Relaxed structures from a DFT study of AlCl3 adsorbed on Ru(0001)

They can include metastable forms and reference structures, such as a clean host or a free molecule. Learned potentials proposed many of the starting structures, and made any amorphous part.

A slab (AlCl3Ru64), relaxed in rev-vdW-DF2 with the first 32 atoms held:
68
Lattice="10.8425 0 0 -5.4212 9.3898 0 0 0 22.5" pbc="T T F"
Ru 0 1.565 6
Ru 2.711 1.565 6
Ru 5.421 1.565 6
Ru 8.132 1.565 6
Ru -1.355 3.912 6
Ru 1.355 3.912 6
Ru 4.066 3.912 6
Ru 6.777 3.912 6
Ru -2.711 6.26 6
Ru 0 6.26 6
Ru 2.711 6.26 6
Ru 5.421 6.26 6
Ru -4.066 8.607 6
Ru -1.355 8.607 6
Ru 1.355 8.607 6
Ru 4.066 8.607 6
Ru 1.355 0.783 8.138
Ru 4.066 0.783 8.138
Ru 6.777 0.783 8.138
Ru 9.487 0.783 8.138
Ru 0 3.13 8.138
Ru 2.711 3.13 8.138
Ru 5.421 3.13 8.138
Ru 8.132 3.13 8.138
Ru -1.355 5.477 8.138
Ru 1.355 5.477 8.138
Ru 4.066 5.477 8.138
Ru 6.777 5.477 8.138
Ru -2.711 7.825 8.138
Ru 0 7.825 8.138
Ru 2.711 7.825 8.138
Ru 5.421 7.825 8.138
Ru 0.002 1.564 10.277
Ru 2.717 1.563 10.271
Ru 5.432 1.564 10.278
Ru 8.139 1.56 10.258
Ru -1.347 3.909 10.258
Ru 1.37 3.908 10.266
Ru 4.064 3.909 10.267
Ru 6.783 3.909 10.258
Ru -2.704 6.251 10.278
Ru 0.01 6.263 10.266
Ru 2.717 6.256 10.321
Ru 5.423 6.263 10.267
Ru -4.061 8.603 10.271
Ru -1.345 8.601 10.273
Ru 1.358 8.597 10.266
Ru 4.077 8.596 10.266
Ru 1.353 0.784 12.327
Ru 4.075 0.785 12.327
Ru 6.763 0.795 12.318
Ru 9.509 0.798 12.319
Ru -0.003 3.103 12.319
Ru 2.712 3.084 12.326
Ru 5.428 3.105 12.318
Ru 8.133 3.129 12.326
Ru -1.373 5.483 12.318
Ru 6.801 5.484 12.318
Ru -2.708 7.815 12.327
Ru -0.032 7.843 12.326
Ru 5.462 7.847 12.326
Ru 1.273 5.425 12.402
Ru 4.152 5.428 12.398
Ru 2.715 7.923 12.402
Al 2.72 6.255 14.374
Cl 0.899 5.207 14.992
Cl 4.543 5.202 14.983
Cl 2.717 8.355 14.992

A slab (AlCl3Ru64), relaxed in rev-vdW-DF2 with the first 32 atoms held:
68
Lattice="10.8425 0 0 -5.4212 9.3898 0 0 0 22.5" pbc="T T F"
Ru 0 1.565 6
Ru 2.711 1.565 6
Ru 5.421 1.565 6
Ru 8.132 1.565 6
Ru -1.355 3.912 6
Ru 1.355 3.912 6
Ru 4.066 3.912 6
Ru 6.777 3.912 6
Ru -2.711 6.26 6
Ru 0 6.26 6
Ru 2.711 6.26 6
Ru 5.421 6.26 6
Ru -4.066 8.607 6
Ru -1.355 8.607 6
Ru 1.355 8.607 6
Ru 4.066 8.607 6
Ru 1.355 0.783 8.138
Ru 4.066 0.783 8.138
Ru 6.777 0.783 8.138
Ru 9.487 0.783 8.138
Ru 0 3.13 8.138
Ru 2.711 3.13 8.138
Ru 5.421 3.13 8.138
Ru 8.132 3.13 8.138
Ru -1.355 5.477 8.138
Ru 1.355 5.477 8.138
Ru 4.066 5.477 8.138
Ru 6.777 5.477 8.138
Ru -2.711 7.825 8.138
Ru 0 7.825 8.138
Ru 2.711 7.825 8.138
Ru 5.421 7.825 8.138
Ru 6.782 3.901 10.235
Ru 0.011 1.561 10.271
Ru 2.713 1.56 10.271
Ru 5.425 1.56 10.275
Ru 8.143 1.558 10.277
Ru -1.351 3.914 10.275
Ru 1.361 3.913 10.269
Ru 4.074 3.914 10.274
Ru -2.705 6.258 10.264
Ru 0.007 6.256 10.269
Ru 2.717 6.254 10.268
Ru 5.428 6.256 10.264
Ru -4.06 8.603 10.284
Ru -1.347 8.61 10.265
Ru 1.361 8.599 10.287
Ru 4.07 8.611 10.266
Ru 1.361 0.822 12.325
Ru 4.088 0.812 12.327
Ru 6.782 0.78 12.33
Ru 9.473 0.81 12.326
Ru 0.006 3.134 12.334
Ru 2.709 3.132 12.333
Ru 5.425 3.137 12.329
Ru 8.133 3.139 12.328
Ru -1.348 5.448 12.333
Ru 4.064 5.449 12.334
Ru 1.357 5.478 12.334
Ru 6.78 5.453 12.327
Ru 0.024 7.831 12.327
Ru 2.692 7.83 12.326
Ru -2.676 7.83 12.363
Ru 5.393 7.83 12.365
Al 6.768 6.408 14.625
Cl -2.347 7.904 14.812
Cl 5.069 7.936 14.814
Cl 6.755 5.204 16.366

A slab (AlCl3Ru64), relaxed in rev-vdW-DF2 with the first 32 atoms held:
68
Lattice="10.8425 0 0 -5.4212 9.3898 0 0 0 22.5" pbc="T T F"
Ru 0 1.565 6
Ru 2.711 1.565 6
Ru 5.421 1.565 6
Ru 8.132 1.565 6
Ru -1.355 3.912 6
Ru 1.355 3.912 6
Ru 4.066 3.912 6
Ru 6.777 3.912 6
Ru -2.711 6.26 6
Ru 0 6.26 6
Ru 2.711 6.26 6
Ru 5.421 6.26 6
Ru -4.066 8.607 6
Ru -1.355 8.607 6
Ru 1.355 8.607 6
Ru 4.066 8.607 6
Ru 1.355 0.783 8.138
Ru 4.066 0.783 8.138
Ru 6.777 0.783 8.138
Ru 9.487 0.783 8.138
Ru 0 3.13 8.138
Ru 2.711 3.13 8.138
Ru 5.421 3.13 8.138
Ru 8.132 3.13 8.138
Ru -1.355 5.477 8.138
Ru 1.355 5.477 8.138
Ru 4.066 5.477 8.138
Ru 6.777 5.477 8.138
Ru -2.711 7.825 8.138
Ru 0 7.825 8.138
Ru 2.711 7.825 8.138
Ru 5.421 7.825 8.138
Ru -2.705 6.248 10.235
Ru 0.004 1.568 10.266
Ru 2.716 1.56 10.284
Ru 5.43 1.567 10.265
Ru 8.137 1.557 10.287
Ru -1.344 3.906 10.277
Ru 1.367 3.908 10.271
Ru 4.068 3.908 10.271
Ru 6.78 3.907 10.274
Ru 0.005 6.261 10.275
Ru 2.716 6.261 10.268
Ru 5.429 6.261 10.274
Ru -4.059 8.604 10.265
Ru -1.35 8.605 10.264
Ru 1.362 8.604 10.268
Ru 4.073 8.602 10.268
Ru 6.8 0.788 12.326
Ru 9.469 0.787 12.326
Ru 8.137 3.127 12.33
Ru -0.014 3.157 12.326
Ru 2.717 3.169 12.325
Ru 5.443 3.16 12.326
Ru -1.354 5.487 12.327
Ru 1.361 5.481 12.333
Ru 4.064 5.48 12.333
Ru 6.78 5.484 12.329
Ru -2.707 7.8 12.327
Ru 0.008 7.796 12.333
Ru 2.712 7.825 12.334
Ru 5.418 7.796 12.334
Ru 1.326 0.788 12.365
Ru 4.101 0.788 12.363
Al -2.719 8.759 14.622
Cl 1.002 0.893 14.815
Cl 4.429 0.865 14.812
Cl -2.729 7.546 16.357

A slab (AlCl3Ru64), relaxed in rev-vdW-DF2 with the first 32 atoms held:
68
Lattice="10.8425 0 0 -5.4212 9.3898 0 0 0 22.5" pbc="T T F"
Ru 0 1.565 6
Ru 2.711 1.565 6
Ru 5.421 1.565 6
Ru 8.132 1.565 6
Ru -1.355 3.912 6
Ru 1.355 3.912 6
Ru 4.066 3.912 6
Ru 6.777 3.912 6
Ru -2.711 6.26 6
Ru 0 6.26 6
Ru 2.711 6.26 6
Ru 5.421 6.26 6
Ru -4.066 8.607 6
Ru -1.355 8.607 6
Ru 1.355 8.607 6
Ru 4.066 8.607 6
Ru 1.355 0.783 8.138
Ru 4.066 0.783 8.138
Ru 6.777 0.783 8.138
Ru 9.487 0.783 8.138
Ru 0 3.13 8.138
Ru 2.711 3.13 8.138
Ru 5.421 3.13 8.138
Ru 8.132 3.13 8.138
Ru -1.355 5.477 8.138
Ru 1.355 5.477 8.138
Ru 4.066 5.477 8.138
Ru 6.777 5.477 8.138
Ru -2.711 7.825 8.138
Ru 0 7.825 8.138
Ru 2.711 7.825 8.138
Ru 5.421 7.825 8.138
Ru 6.787 3.9 10.248
Ru -1.354 8.604 10.249
Ru 0.006 1.563 10.279
Ru 2.71 1.566 10.271
Ru 5.427 1.564 10.267
Ru 8.145 1.563 10.281
Ru -1.354 3.906 10.277
Ru 1.364 3.913 10.273
Ru 4.074 3.904 10.269
Ru -2.705 6.26 10.276
Ru 0.007 6.25 10.28
Ru 2.708 6.255 10.275
Ru 5.426 6.263 10.251
Ru -4.059 8.6 10.251
Ru 1.373 8.603 10.271
Ru 4.063 8.609 10.274
Ru 1.353 0.773 12.33
Ru 4.065 0.775 12.347
Ru 6.782 0.785 12.346
Ru 9.508 0.783 12.331
Ru 0.013 3.105 12.328
Ru 2.706 3.141 12.33
Ru 8.127 3.121 12.328
Ru 5.431 3.169 12.329
Ru 6.736 5.443 12.33
Ru 1.39 5.468 12.33
Ru 4.075 5.478 12.33
Ru 0.016 7.841 12.33
Ru 2.748 7.797 12.33
Ru 5.421 7.828 12.338
Ru -2.735 7.851 12.335
Ru -1.339 5.463 12.377
Cl 5.436 0.01 14.263
Al -3.205 6.491 14.446
Cl -1.221 5.437 14.866
Cl 6.779 6.99 16.31

A slab (AlCl3Ru64), relaxed in rev-vdW-DF2 with the first 32 atoms held:
68
Lattice="10.8425 0 0 -5.4212 9.3898 0 0 0 22.5" pbc="T T F"
Ru 0 1.565 6
Ru 2.711 1.565 6
Ru 5.421 1.565 6
Ru 8.132 1.565 6
Ru -1.355 3.912 6
Ru 1.355 3.912 6
Ru 4.066 3.912 6
Ru 6.777 3.912 6
Ru -2.711 6.26 6
Ru 0 6.26 6
Ru 2.711 6.26 6
Ru 5.421 6.26 6
Ru -4.066 8.607 6
Ru -1.355 8.607 6
Ru 1.355 8.607 6
Ru 4.066 8.607 6
Ru 1.355 0.783 8.138
Ru 4.066 0.783 8.138
Ru 6.777 0.783 8.138
Ru 9.487 0.783 8.138
Ru 0 3.13 8.138
Ru 2.711 3.13 8.138
Ru 5.421 3.13 8.138
Ru 8.132 3.13 8.138
Ru -1.355 5.477 8.138
Ru 1.355 5.477 8.138
Ru 4.066 5.477 8.138
Ru 6.777 5.477 8.138
Ru -2.711 7.825 8.138
Ru 0 7.825 8.138
Ru 2.711 7.825 8.138
Ru 5.421 7.825 8.138
Ru 0.011 1.564 10.25
Ru 5.422 1.564 10.248
Ru 2.717 6.251 10.25
Ru 2.717 1.557 10.279
Ru 8.138 1.555 10.298
Ru -1.354 3.903 10.265
Ru 1.359 3.91 10.278
Ru 4.076 3.911 10.279
Ru 6.79 3.903 10.266
Ru -2.704 6.256 10.263
Ru 0.009 6.264 10.265
Ru 5.427 6.264 10.265
Ru -4.067 8.601 10.265
Ru -1.34 8.6 10.266
Ru 1.367 8.607 10.298
Ru 4.068 8.606 10.297
Ru 1.379 0.777 12.318
Ru 4.048 0.776 12.318
Ru 2.716 3.127 12.326
Ru 5.418 3.149 12.318
Ru 0.012 3.151 12.319
Ru 8.136 3.169 12.327
Ru -1.354 5.477 12.326
Ru 1.343 5.456 12.319
Ru 4.082 5.46 12.318
Ru 6.78 5.477 12.326
Ru -2.708 7.822 12.326
Ru -0.032 7.801 12.327
Ru 5.461 7.802 12.326
Ru 6.723 0.814 12.395
Ru 9.55 0.816 12.398
Ru 2.713 7.754 12.398
Al 8.132 -0.001 14.416
Cl 6.313 1.049 15.016
Cl 9.958 1.045 15.01
Cl 2.72 7.284 15.01
